Relaxed structures: F-43m GaN(111)A on P63/mmc YCuO2(11-20)

8 cells of GaN(111)A on 1 of YCuO2(11-20), with [10-1] along [1-100]; the film is strained by +3.0% and −4.2% in the plane and +0.3% along its normal. The learned potential PET-MAD placed the film on the substrate, for up to three pairs of terminations. DFT then relaxed up to 6 Å on each side of the interface, with the rest of the substrate held and the rest of the film rigid, and the same atoms of each slab alone.

The interface (22 Cu, 72 Ga, 72 N, 44 O and 22 Y atoms), relaxed in r2SCAN+rVV10:
232
Lattice="6.0948 0 0 0 11.3472 0 0 0 56" pbc="T T F"
O 4.213 1.042 6.863
O 4.219 4.618 6.873
Y 6.092 5.678 6.929
O 1.883 6.714 6.864
O 1.874 10.29 6.876
Y 6.092 11.343 6.931
Cu 4.247 2.83 6.968
Cu 1.859 8.502 6.972
Y 3.046 0 8.431
Y 3.046 5.668 8.431
O 0.992 1.038 8.529
O 0.99 4.637 8.529
O 5.099 6.71 8.53
O 5.1 10.308 8.534
Cu 0.941 2.838 8.57
Cu 5.145 8.509 8.574
Y 0 0.001 10.323
O 4.061 1.022 10.277
Cu 4.072 2.836 10.263
O 4.062 4.65 10.28
Y 6.094 5.674 10.323
O 2.033 6.694 10.277
Cu 2.027 8.509 10.261
O 2.033 10.323 10.279
Y 3.047 0 12.04
O 1.016 1.024 12.04
Cu 1.016 2.837 12.04
O 1.016 4.649 12.04
Y 3.047 5.674 12.04
O 5.079 6.698 12.04
Cu 5.079 8.51 12.04
O 5.079 10.323 12.04
Y 0 0 13.8
O 4.063 1.024 13.8
Cu 4.063 2.837 13.8
O 4.063 4.649 13.8
Y 0 5.674 13.8
O 2.032 6.698 13.8
Cu 2.032 8.51 13.8
O 2.032 10.323 13.8
Y 3.047 0 15.559
O 1.016 1.024 15.559
Cu 1.016 2.837 15.559
O 1.016 4.649 15.559
Y 3.047 5.674 15.559
O 5.079 6.698 15.559
Cu 5.079 8.51 15.559
O 5.079 10.323 15.559
Y 0 0 17.319
O 4.063 1.024 17.319
Cu 4.063 2.837 17.319
O 4.063 4.649 17.319
Y 0 5.674 17.319
O 2.032 6.698 17.319
Cu 2.032 8.51 17.319
O 2.032 10.323 17.319
Y 3.047 0 19.078
O 1.016 1.024 19.078
Cu 1.016 2.837 19.078
O 1.016 4.649 19.078
Y 3.047 5.674 19.078
O 5.079 6.698 19.078
Cu 5.079 8.51 19.078
O 5.079 10.323 19.078
O 4.034 1.106 20.764
O 4.116 4.702 20.844
O 2.059 6.78 20.764
O 1.977 10.376 20.844
Y 6.015 0.015 20.905
Cu 4.124 2.905 20.857
Y 0.079 5.684 20.906
Cu 1.966 8.578 20.859
O 0.925 1.233 22.42
O 5.17 6.908 22.416
Y 2.864 0.274 22.514
Cu 0.919 2.992 22.524
Y 3.231 5.948 22.513
Cu 5.175 8.667 22.52
O 1.21 4.755 22.698
O 4.886 10.429 22.696
Cu 4.652 2.914 23.356
Cu 1.443 8.586 23.364
O 3.82 4.501 24.143
O 2.276 10.175 24.143
O 3.918 1.308 24.207
O 2.176 6.979 24.209
Y 1.555 4.79 24.972
Y 4.546 10.466 24.97
Ga 3.165 1.8 25.873
Ga 4.472 4.732 25.892
Ga 2.936 7.473 25.873
Ga 1.628 10.405 25.893
Ga 0.052 1.885 25.969
Ga 6.05 7.559 25.967
N 0.042 0.047 26.327
N 1.617 2.846 26.283
N 6.058 5.721 26.327
N 4.485 8.52 26.28
N 3.112 0.023 26.541
N 4.636 2.887 26.503
N 2.988 5.697 26.541
N 1.465 8.56 26.505
Ga -0.001 0.07 28.322
Ga 1.565 2.93 28.302
Ga 0.006 5.743 28.321
Ga 4.536 8.603 28.301
Ga 3.063 0.074 28.408
Ga 4.602 2.912 28.438
Ga 3.038 5.747 28.408
Ga 1.499 8.585 28.439
N 1.517 1.083 29.011
N 4.597 1.064 29.035
N 0.044 3.915 29
N 3.064 3.892 29.032
N 1.504 6.737 29.035
N 4.584 6.757 29.01
N 3.037 9.566 29.032
N 6.056 9.589 29
Ga 1.527 1.112 30.964
Ga 4.574 1.112 30.964
Ga 0.003 3.949 30.964
Ga 3.05 3.949 30.964
Ga 1.527 6.786 30.964
Ga 4.574 6.786 30.964
Ga 0.003 9.623 30.964
Ga 3.05 9.623 30.964
N 0.003 2.095 31.621
N 3.051 2.095 31.621
N 1.527 4.932 31.621
N 4.574 4.932 31.621
N 0.003 7.769 31.621
N 3.051 7.769 31.621
N 1.527 10.605 31.621
N 4.574 10.605 31.621
Ga 0.003 2.058 33.568
Ga 3.05 2.058 33.568
Ga 1.527 4.895 33.568
Ga 4.574 4.895 33.568
Ga 0.003 7.732 33.568
Ga 3.05 7.732 33.568
Ga 1.527 10.568 33.568
Ga 4.574 10.568 33.568
N 0.003 0.204 34.226
N 3.051 0.204 34.226
N 1.527 3.041 34.226
N 4.574 3.041 34.226
N 0.003 5.877 34.226
N 3.051 5.877 34.226
N 1.527 8.714 34.226
N 4.574 8.714 34.226
Ga 0.003 0.167 36.173
Ga 3.05 0.167 36.173
Ga 1.527 3.004 36.173
Ga 4.574 3.004 36.173
Ga 0.003 5.84 36.173
Ga 3.05 5.84 36.173
Ga 1.527 8.677 36.173
Ga 4.574 8.677 36.173
N 1.527 1.149 36.831
N 4.574 1.149 36.831
N 0.003 3.986 36.831
N 3.051 3.986 36.831
N 1.527 6.823 36.831
N 4.574 6.823 36.831
N 0.003 9.66 36.831
N 3.051 9.66 36.831
Ga 1.527 1.112 38.778
Ga 4.574 1.112 38.778
Ga 0.003 3.949 38.778
Ga 3.05 3.949 38.778
Ga 1.527 6.786 38.778
Ga 4.574 6.786 38.778
Ga 0.003 9.623 38.778
Ga 3.05 9.623 38.778
N 0.003 2.095 39.435
N 3.051 2.095 39.435
N 1.527 4.932 39.435
N 4.574 4.932 39.435
N 0.003 7.769 39.435
N 3.051 7.769 39.435
N 1.527 10.605 39.435
N 4.574 10.605 39.435
Ga 0.003 2.058 41.383
Ga 3.05 2.058 41.383
Ga 1.527 4.895 41.383
Ga 4.574 4.895 41.383
Ga 0.003 7.732 41.383
Ga 3.05 7.732 41.383
Ga 1.527 10.568 41.383
Ga 4.574 10.568 41.383
N 0.003 0.204 42.04
N 3.051 0.204 42.04
N 1.527 3.041 42.04
N 4.574 3.041 42.04
N 0.003 5.877 42.04
N 3.051 5.877 42.04
N 1.527 8.714 42.04
N 4.574 8.714 42.04
Ga 0.003 0.245 44.008
Ga 3.051 0.254 44.006
Ga 1.533 3.089 44.004
Ga 4.569 3.089 44.003
Ga 0.003 5.927 44.006
Ga 3.051 5.919 44.008
Ga 1.521 8.763 44.003
Ga 4.58 8.763 44.004
N 1.521 1.25 44.615
N 4.58 1.25 44.614
N 0.003 4.075 44.606
N 3.051 4.081 44.615
N 1.532 6.923 44.614
N 4.568 6.923 44.615
N 3.05 9.748 44.606
N 0.003 9.755 44.615
Ga 1.551 1.28 46.623
Ga 4.548 1.28 46.621
Ga 0.002 4.162 46.598
Ga 1.501 6.954 46.621
Ga 4.599 6.953 46.623
Ga 3.05 9.835 46.598
Ga 3.049 4.123 46.675
Ga 0.002 9.797 46.675
N 3.049 2.293 47.104
N 1.526 5.131 47.098
N 4.573 5.13 47.099
N 0.002 7.967 47.104
N 1.525 10.804 47.099
N 4.574 10.804 47.098
N 0.002 2.293 47.211
N 3.05 7.967 47.211
Ga 6.093 2.383 49.14
Ga 3.046 8.057 49.14

The strained slab of F-43m GaN(111)A alone (72 Ga and 72 N atoms), relaxed in r2SCAN+rVV10:
144
Lattice="6.0948 0 0 0 11.3472 0 0 0 38.4" pbc="T T F"
Ga 0.051 1.829 7.682
Ga 3.003 1.83 7.682
Ga 4.574 4.76 7.676
Ga 3.098 7.503 7.681
Ga 6.05 7.503 7.682
Ga 1.527 10.433 7.676
N 3.096 0.015 7.974
N 6.053 0.015 7.974
N 1.527 2.877 7.96
N 4.574 2.864 7.964
N 0.049 5.688 7.974
N 3.006 5.688 7.974
N 1.527 8.538 7.964
N 4.574 8.55 7.96
Ga 3.059 0.063 9.924
Ga 6.088 0.063 9.924
Ga 1.526 2.933 9.906
Ga 0.011 5.737 9.924
Ga 3.04 5.736 9.924
Ga 4.573 8.607 9.906
Ga 4.573 2.904 10.021
Ga 1.526 8.578 10.021
N 1.526 1.067 10.617
N 4.573 1.061 10.598
N 0.005 3.902 10.597
N 3.047 3.902 10.597
N 1.526 6.735 10.598
N 4.573 6.74 10.617
N -0.001 9.575 10.597
N 3.052 9.575 10.597
Ga 1.525 1.108 12.548
Ga 4.572 1.108 12.548
Ga 0.001 3.945 12.548
Ga 3.048 3.945 12.548
Ga 1.525 6.782 12.548
Ga 4.572 6.782 12.548
Ga 0.001 9.618 12.548
Ga 3.048 9.618 12.548
N 0.001 2.091 13.206
N 3.049 2.091 13.206
N 1.525 4.927 13.206
N 4.572 4.927 13.206
N 0.001 7.764 13.206
N 3.049 7.764 13.206
N 1.525 10.601 13.206
N 4.572 10.601 13.206
Ga 0.001 2.054 15.153
Ga 3.048 2.054 15.153
Ga 1.525 4.891 15.153
Ga 4.572 4.891 15.153
Ga 0.001 7.727 15.153
Ga 3.048 7.727 15.153
Ga 1.525 10.564 15.153
Ga 4.572 10.564 15.153
N 0.001 0.2 15.811
N 3.049 0.2 15.811
N 1.525 3.036 15.811
N 4.572 3.036 15.811
N 0.001 5.873 15.811
N 3.049 5.873 15.811
N 1.525 8.71 15.811
N 4.572 8.71 15.811
Ga 0.001 0.163 17.758
Ga 3.048 0.163 17.758
Ga 1.525 2.999 17.758
Ga 4.572 2.999 17.758
Ga 0.001 5.836 17.758
Ga 3.048 5.836 17.758
Ga 1.525 8.673 17.758
Ga 4.572 8.673 17.758
N 1.525 1.145 18.415
N 4.572 1.145 18.415
N 0.001 3.982 18.415
N 3.049 3.982 18.415
N 1.525 6.819 18.415
N 4.572 6.819 18.415
N 0.001 9.655 18.415
N 3.049 9.655 18.415
Ga 1.525 1.108 20.363
Ga 4.572 1.108 20.363
Ga 0.001 3.945 20.363
Ga 3.048 3.945 20.363
Ga 1.525 6.782 20.363
Ga 4.572 6.782 20.363
Ga 0.001 9.618 20.363
Ga 3.048 9.618 20.363
N 0.001 2.091 21.02
N 3.049 2.091 21.02
N 1.525 4.927 21.02
N 4.572 4.927 21.02
N 0.001 7.764 21.02
N 3.049 7.764 21.02
N 1.525 10.601 21.02
N 4.572 10.601 21.02
Ga 0.001 2.054 22.967
Ga 3.048 2.054 22.967
Ga 1.525 4.891 22.967
Ga 4.572 4.891 22.967
Ga 0.001 7.727 22.967
Ga 3.048 7.727 22.967
Ga 1.525 10.564 22.967
Ga 4.572 10.564 22.967
N 0.001 0.2 23.625
N 3.049 0.2 23.625
N 1.525 3.036 23.625
N 4.572 3.036 23.625
N 0.001 5.873 23.625
N 3.049 5.873 23.625
N 1.525 8.71 23.625
N 4.572 8.71 23.625
Ga 0.001 0.241 25.593
Ga 3.049 0.249 25.59
Ga 1.531 3.085 25.588
Ga 4.567 3.085 25.588
Ga 0.001 5.923 25.59
Ga 3.049 5.914 25.593
Ga 1.519 8.759 25.588
Ga 4.578 8.759 25.588
N 1.519 1.245 26.199
N 4.578 1.245 26.199
N 0.001 4.071 26.191
N 3.049 4.077 26.199
N 1.53 6.919 26.199
N 4.566 6.919 26.199
N 3.048 9.744 26.191
N 0.001 9.75 26.199
Ga 1.549 1.275 28.207
Ga 4.546 1.276 28.205
Ga 0 4.158 28.183
Ga 1.499 6.95 28.205
Ga 4.596 6.949 28.207
Ga 3.048 9.831 28.183
Ga 3.047 4.119 28.26
Ga 0 9.793 28.26
N 3.047 2.289 28.688
N 1.524 5.126 28.682
N 4.571 5.126 28.684
N 0 7.962 28.688
N 1.523 10.799 28.684
N 4.572 10.8 28.682
N 0 2.289 28.795
N 3.048 7.962 28.795
Ga 6.091 2.379 30.725
Ga 3.044 8.052 30.725

The interface (22 Cu, 72 Ga, 72 N, 44 O and 22 Y atoms), relaxed in r2SCAN+rVV10:
232
Lattice="6.0948 0 0 0 11.3472 0 0 0 56" pbc="T T F"
O 4.213 1.042 7.488
O 4.219 4.618 7.498
O 1.883 6.714 7.49
O 1.874 10.29 7.501
Cu 4.247 2.83 7.594
Y 6.092 5.678 7.554
Cu 1.859 8.502 7.597
Y 6.092 11.343 7.557
Y 3.046 0 9.056
Y 3.046 5.668 9.057
O 0.992 1.038 9.154
Cu 0.941 2.838 9.195
O 0.99 4.637 9.154
O 5.099 6.71 9.156
Cu 5.145 8.509 9.199
O 5.1 10.308 9.159
Y 0 0.001 10.948
O 4.061 1.022 10.903
Cu 4.072 2.836 10.888
O 4.062 4.65 10.906
Y 6.094 5.674 10.948
O 2.033 6.694 10.902
Cu 2.027 8.509 10.887
O 2.033 10.323 10.904
Y 3.047 0 12.666
O 1.016 1.024 12.666
Cu 1.016 2.837 12.666
O 1.016 4.649 12.666
Y 3.047 5.674 12.666
O 5.079 6.698 12.666
Cu 5.079 8.51 12.666
O 5.079 10.323 12.666
Y 0 0 14.425
O 4.063 1.024 14.425
Cu 4.063 2.837 14.425
O 4.063 4.649 14.425
Y 0 5.674 14.425
O 2.032 6.698 14.425
Cu 2.032 8.51 14.425
O 2.032 10.323 14.425
Y 3.047 0 16.184
O 1.016 1.024 16.184
Cu 1.016 2.837 16.184
O 1.016 4.649 16.184
Y 3.047 5.674 16.184
O 5.079 6.698 16.184
Cu 5.079 8.51 16.184
O 5.079 10.323 16.184
Y 0 0 17.944
O 4.063 1.024 17.944
Cu 4.063 2.837 17.944
O 4.063 4.649 17.944
Y 0 5.674 17.944
O 2.032 6.698 17.944
Cu 2.032 8.51 17.944
O 2.032 10.323 17.944
Y 3.047 0 19.703
O 1.016 1.024 19.703
Cu 1.016 2.837 19.703
O 1.016 4.649 19.703
Y 3.047 5.674 19.703
O 5.079 6.698 19.703
Cu 5.079 8.51 19.703
O 5.079 10.323 19.703
Y 6.037 0.02 21.451
O 3.983 1.069 21.482
Cu 4.032 2.866 21.526
O 4.096 4.665 21.501
Y 0.057 5.693 21.451
O 2.11 6.743 21.482
Cu 2.062 8.539 21.526
O 1.998 10.338 21.501
O 1.175 4.676 23.093
O 4.919 10.35 23.092
O 0.947 0.972 23.204
O 5.147 6.645 23.205
Y 2.969 0.017 23.262
Y 3.124 5.692 23.262
Cu 0.952 2.406 24.344
Cu 5.143 8.078 24.346
Cu 4.064 2.83 24.762
Y 0.178 5.423 24.77
Cu 2.026 8.504 24.762
Y 5.914 11.099 24.769
O 4.139 4.657 25.11
O 1.952 10.331 25.11
O 3.964 1.047 25.244
O 2.128 6.721 25.244
N 0.521 3.42 25.77
N 5.569 9.096 25.77
Ga 4.532 4.446 27.029
Ga 1.556 10.118 27.028
Ga 3.267 1.48 27.077
Ga 0.173 1.896 27.076
Ga 2.821 7.153 27.076
Ga 5.915 7.57 27.074
Ga 1.527 4.265 27.176
Ga 4.561 9.94 27.175
N 6.067 5.549 27.57
N 0.022 11.224 27.57
N 4.644 2.64 27.764
N 2.988 5.358 27.751
N 1.444 8.313 27.764
N 3.1 11.032 27.751
N 1.786 2.466 27.901
N 4.302 8.14 27.899
Ga 6.09 5.5 29.605
Ga 6.092 11.174 29.605
Ga 4.599 2.647 29.695
Ga 3.037 5.449 29.701
Ga 1.489 8.32 29.694
Ga 3.051 11.123 29.701
Ga 1.593 2.585 29.774
Ga 4.494 8.259 29.773
N 4.576 0.792 30.325
N 0.046 3.641 30.308
N 1.511 6.466 30.325
N 6.041 9.314 30.308
N 1.52 0.741 30.364
N 3.087 3.626 30.38
N 4.567 6.415 30.364
N 3.001 9.299 30.38
Ga 1.52 0.823 32.289
Ga 4.567 0.823 32.289
Ga 3.044 3.66 32.289
Ga 6.091 3.66 32.289
Ga 1.52 6.497 32.289
Ga 4.567 6.497 32.289
Ga 3.044 9.334 32.289
Ga 6.091 9.334 32.289
N 3.044 1.806 32.947
N 6.091 1.806 32.947
N 1.52 4.643 32.947
N 4.567 4.643 32.947
N 3.044 7.479 32.947
N 6.091 7.479 32.947
N 1.52 10.316 32.947
N 4.567 10.316 32.947
Ga 3.044 1.769 34.894
Ga 6.091 1.769 34.894
Ga 1.52 4.606 34.894
Ga 4.567 4.606 34.894
Ga 3.044 7.443 34.894
Ga 6.091 7.443 34.894
Ga 1.52 10.279 34.894
Ga 4.567 10.279 34.894
N 1.52 2.752 35.552
N 4.567 2.752 35.552
N 3.044 5.588 35.552
N 6.091 5.588 35.552
N 1.52 8.425 35.552
N 4.567 8.425 35.552
N 3.044 11.262 35.552
N 6.091 11.262 35.552
Ga 1.52 2.715 37.499
Ga 4.567 2.715 37.499
Ga 3.044 5.551 37.499
Ga 6.091 5.551 37.499
Ga 1.52 8.388 37.499
Ga 4.567 8.388 37.499
Ga 3.044 11.225 37.499
Ga 6.091 11.225 37.499
N 1.52 0.86 38.156
N 4.567 0.86 38.156
N 3.044 3.697 38.156
N 6.091 3.697 38.156
N 1.52 6.534 38.156
N 4.567 6.534 38.156
N 3.044 9.371 38.156
N 6.091 9.371 38.156
Ga 1.52 0.823 40.104
Ga 4.567 0.823 40.104
Ga 3.044 3.66 40.104
Ga 6.091 3.66 40.104
Ga 1.52 6.497 40.104
Ga 4.567 6.497 40.104
Ga 3.044 9.334 40.104
Ga 6.091 9.334 40.104
N 3.044 1.806 40.761
N 6.091 1.806 40.761
N 1.52 4.643 40.761
N 4.567 4.643 40.761
N 3.044 7.479 40.761
N 6.091 7.479 40.761
N 1.52 10.316 40.761
N 4.567 10.316 40.761
Ga 3.044 1.769 42.708
Ga 6.091 1.769 42.708
Ga 1.52 4.606 42.708
Ga 4.567 4.606 42.708
Ga 3.044 7.443 42.708
Ga 6.091 7.443 42.708
Ga 1.52 10.279 42.708
Ga 4.567 10.279 42.708
N 1.52 2.752 43.366
N 4.567 2.752 43.366
N 3.044 5.588 43.366
N 6.091 5.588 43.366
N 1.52 8.425 43.366
N 4.567 8.425 43.366
N 3.044 11.262 43.366
N 6.091 11.262 43.366
Ga 1.538 2.804 45.314
Ga 4.55 2.804 45.314
Ga 3.044 5.61 45.316
Ga 6.091 5.638 45.286
Ga 1.502 8.477 45.314
Ga 4.586 8.478 45.314
Ga 3.044 11.311 45.286
Ga 6.092 11.283 45.316
N 3.044 3.788 45.942
N 6.091 9.462 45.942
N 1.504 0.961 45.96
N 4.583 0.96 45.959
N 6.091 3.766 45.962
N 1.536 6.634 45.959
N 4.551 6.634 45.96
N 3.043 9.44 45.962
Ga 1.71 0.863 47.901
Ga 4.384 0.862 47.9
Ga 6.091 4.113 47.87
Ga 1.336 6.536 47.9
Ga 4.757 6.536 47.901
Ga 3.044 9.787 47.87
Ga 3.045 3.821 47.963
Ga 6.092 9.494 47.963
N 3.047 2.001 48.503
N 1.558 4.813 48.523
N 4.529 4.814 48.524
N 6.094 7.675 48.503
N 1.482 10.487 48.524
N 4.606 10.486 48.523

The strained slab of F-43m GaN(111)A alone (72 Ga and 72 N atoms), relaxed in r2SCAN+rVV10:
144
Lattice="6.0948 0 0 0 11.3472 0 0 0 35.84" pbc="T T F"
N 4.566 0.715 6.551
N 1.517 6.389 6.551
Ga 1.517 4.729 7.649
Ga 4.565 10.403 7.649
Ga 3.178 1.531 7.674
Ga 5.953 1.532 7.675
Ga 0.13 7.205 7.675
Ga 2.905 7.205 7.675
N 1.518 2.621 8.106
N 4.564 8.294 8.106
Ga 4.565 4.416 8.281
Ga 1.517 10.09 8.281
N 4.565 2.605 8.583
N 3.071 5.432 8.582
N 6.058 5.433 8.582
N 1.518 8.279 8.583
N 0.024 11.106 8.582
N 3.011 11.106 8.582
Ga 1.517 2.651 10.258
Ga 4.564 8.325 10.258
Ga 4.564 2.617 10.503
Ga 3.04 5.478 10.494
Ga 6.088 5.479 10.494
Ga 1.517 8.291 10.503
Ga 3.04 11.152 10.494
Ga 6.088 11.152 10.494
N 1.517 0.836 11.079
N 4.564 0.784 11.118
N 0.018 3.614 11.083
N 3.015 3.613 11.083
N 1.517 6.458 11.118
N 4.564 6.51 11.079
N 3.066 9.287 11.083
N 6.062 9.287 11.083
Ga 1.516 0.837 13.035
Ga 4.563 0.837 13.035
Ga 3.039 3.674 13.035
Ga 6.087 3.674 13.035
Ga 1.516 6.51 13.035
Ga 4.563 6.51 13.035
Ga 3.039 9.347 13.035
Ga 6.087 9.347 13.035
N 3.039 1.819 13.693
N 6.087 1.819 13.693
N 1.516 4.656 13.693
N 4.563 4.656 13.693
N 3.039 7.493 13.693
N 6.087 7.493 13.693
N 1.516 10.33 13.693
N 4.563 10.33 13.693
Ga 3.039 1.782 15.64
Ga 6.087 1.782 15.64
Ga 1.516 4.619 15.64
Ga 4.563 4.619 15.64
Ga 3.039 7.456 15.64
Ga 6.087 7.456 15.64
Ga 1.516 10.293 15.64
Ga 4.563 10.293 15.64
N 1.516 2.765 16.297
N 4.563 2.765 16.297
N 3.039 5.602 16.297
N 6.087 5.602 16.297
N 1.516 8.438 16.297
N 4.563 8.438 16.297
N 3.039 11.275 16.297
N 6.087 11.275 16.297
Ga 1.516 2.728 18.245
Ga 4.563 2.728 18.245
Ga 3.039 5.565 18.245
Ga 6.087 5.565 18.245
Ga 1.516 8.402 18.245
Ga 4.563 8.402 18.245
Ga 3.039 11.238 18.245
Ga 6.087 11.238 18.245
N 1.516 0.874 18.902
N 4.563 0.874 18.902
N 3.039 3.711 18.902
N 6.087 3.711 18.902
N 1.516 6.547 18.902
N 4.563 6.547 18.902
N 3.039 9.384 18.902
N 6.087 9.384 18.902
Ga 1.516 0.837 20.849
Ga 4.563 0.837 20.849
Ga 3.039 3.674 20.849
Ga 6.087 3.674 20.849
Ga 1.516 6.51 20.849
Ga 4.563 6.51 20.849
Ga 3.039 9.347 20.849
Ga 6.087 9.347 20.849
N 3.039 1.819 21.507
N 6.087 1.819 21.507
N 1.516 4.656 21.507
N 4.563 4.656 21.507
N 3.039 7.493 21.507
N 6.087 7.493 21.507
N 1.516 10.33 21.507
N 4.563 10.33 21.507
Ga 3.039 1.782 23.454
Ga 6.087 1.782 23.454
Ga 1.516 4.619 23.454
Ga 4.563 4.619 23.454
Ga 3.039 7.456 23.454
Ga 6.087 7.456 23.454
Ga 1.516 10.293 23.454
Ga 4.563 10.293 23.454
N 1.516 2.765 24.112
N 4.563 2.765 24.112
N 3.039 5.602 24.112
N 6.087 5.602 24.112
N 1.516 8.438 24.112
N 4.563 8.438 24.112
N 3.039 11.275 24.112
N 6.087 11.275 24.112
Ga 6.087 5.651 26.032
Ga 3.039 11.325 26.032
Ga 1.534 2.817 26.06
Ga 4.545 2.817 26.059
Ga 3.04 5.623 26.062
Ga 1.498 8.491 26.059
Ga 4.581 8.491 26.06
Ga 6.087 11.297 26.062
N 1.499 0.974 26.706
N 4.579 0.973 26.705
N 3.039 3.801 26.688
N 6.086 3.779 26.707
N 1.532 6.647 26.705
N 4.547 6.647 26.706
N 3.039 9.453 26.707
N 6.087 9.475 26.688
Ga 1.705 0.876 28.647
Ga 4.379 0.876 28.646
Ga 6.087 4.126 28.616
Ga 1.332 6.549 28.646
Ga 4.753 6.55 28.647
Ga 3.039 9.8 28.616
Ga 3.04 3.834 28.709
Ga 6.088 9.507 28.709
N 3.042 2.015 29.249
N 6.09 7.688 29.249
N 1.554 4.826 29.269
N 4.525 4.827 29.27
N 1.477 10.5 29.27
N 4.601 10.5 29.269
